Relaxed structures: Mn6GeSi

In Mn6GeSi, a fraction x of the Si atoms was replaced by Sn. Every composition used one cell of 16 atoms with 2 of these sites, and the atoms and the lattice relaxed.

Mn6GeSi (Pm-3), spin-polarized, relaxed in r2SCAN (doubtful: the run may have ended in a false, metastable or unconverged electronic or spin state):
{"group": "Pm-3", "cell": {"a": 4.536}, "sites": [["Ge", "1a", 0, 0, 0], ["Mn", "6f", 0, 0.5, 0.2522], ["Si", "1b", 0.5, 0.5, 0.5]]}

Mn6GeSi (Pm-3), spin-polarized, relaxed in PBEsol:
{"group": "Pm-3", "cell": {"a": 4.432}, "sites": [["Ge", "1a", 0, 0, 0], ["Mn", "6f", 0, 0.5, 0.2541], ["Si", "1b", 0.5, 0.5, 0.5]]}

Mn6GeSi (Pm-3), spin-polarized, relaxed in r2SCAN+rVV10 (doubtful: the run may have ended in a false, metastable or unconverged electronic or spin state):
{"group": "Pm-3", "cell": {"a": 4.522}, "sites": [["Ge", "1a", 0, 0, 0], ["Mn", "6f", 0, 0.5, 0.2523], ["Si", "1b", 0.5, 0.5, 0.5]]}

Mn12Ge2SnSi (Fm-3), spin-polarized, relaxed in PBEsol:
{"group": "Fm-3", "cell": {"a": 9.027}, "sites": [["Ge", "8c", 0.25, 0.25, 0.25], ["Mn", "48h", 0, 0.2364, 0.1271], ["Si", "4a", 0, 0, 0], ["Sn", "4b", 0, 0, 0.5]]}

Mn12Ge2SnSi (Fm-3), spin-polarized, relaxed in r2SCAN+rVV10:
{"group": "Fm-3", "cell": {"a": 9.857}, "sites": [["Ge", "8c", 0.25, 0.25, 0.25], ["Mn", "48h", 0, 0.2417, 0.1252], ["Si", "4a", 0, 0, 0], ["Sn", "4b", 0, 0, 0.5]]}

Mn6GeSn (Pm-3), spin-polarized, relaxed in r2SCAN:
{"group": "Pm-3", "cell": {"a": 5.035}, "sites": [["Ge", "1a", 0, 0, 0], ["Mn", "6f", 0, 0.5, 0.2474], ["Sn", "1b", 0.5, 0.5, 0.5]]}

Mn6GeSn (Pm-3), spin-polarized, relaxed in PBEsol:
{"group": "Pm-3", "cell": {"a": 4.59}, "sites": [["Ge", "1a", 0, 0, 0], ["Mn", "6f", 0, 0.5, 0.2363], ["Sn", "1b", 0.5, 0.5, 0.5]]}

Mn6GeSn (Pm-3), spin-polarized, relaxed in r2SCAN+rVV10:
{"group": "Pm-3", "cell": {"a": 5.011}, "sites": [["Ge", "1a", 0, 0, 0], ["Mn", "6f", 0, 0.5, 0.2474], ["Sn", "1b", 0.5, 0.5, 0.5]]}
